Relaxed structures from a DFT study of the gas-phase ligand exchange RhCl(CO)2 + AlI3 → RhI(CO)2 + AlClI2

They can include metastable forms and fragments. Learned potentials proposed many of the starting structures.

A free molecule (2 C, 1 I, 2 O and 1 Rh atoms, singlet), relaxed in ωB97X-D3(BJ):
6
pbc="F F F"
Rh -0.019 -0.057 -0.84
C -1.531 -0.741 0.083
O -2.429 -1.149 0.649
C 0.786 0.424 0.707
O 1.306 0.732 1.672
I 1.887 0.79 -2.271

The products' complex (1 Al, 2 C, 1 Cl, 3 I, 2 O and 1 Rh atoms, singlet), relaxed in ωB97X-D3(BJ):
10
pbc="F F F"
Rh -0.927 0.018 0.194
C -1.654 1.529 1.023
O -2.086 2.455 1.52
C -1.602 -1.125 1.511
O -2.002 -1.827 2.31
Cl 2.791 0.159 0.598
Al 1.885 -0.197 -1.261
I 0.104 1.607 -1.677
I 0.17 -2.092 -1.002
I 3.32 -0.527 -3.216

An intermediate (1 Al, 2 C, 1 Cl, 3 I, 2 O and 1 Rh atoms, singlet), relaxed in ωB97X-D3(BJ):
10
pbc="F F F"
Rh 0.459 0.024 0.726
C -0.033 -1.289 1.982
O -0.334 -2.097 2.719
C 0.184 1.392 1.949
O 0.015 2.245 2.68
Cl 0.866 -1.678 -0.957
Al -0.146 -0.116 -2.154
I 0.232 -0.358 -4.555
I -2.444 0.065 -1.285
I 1.201 1.814 -1.103
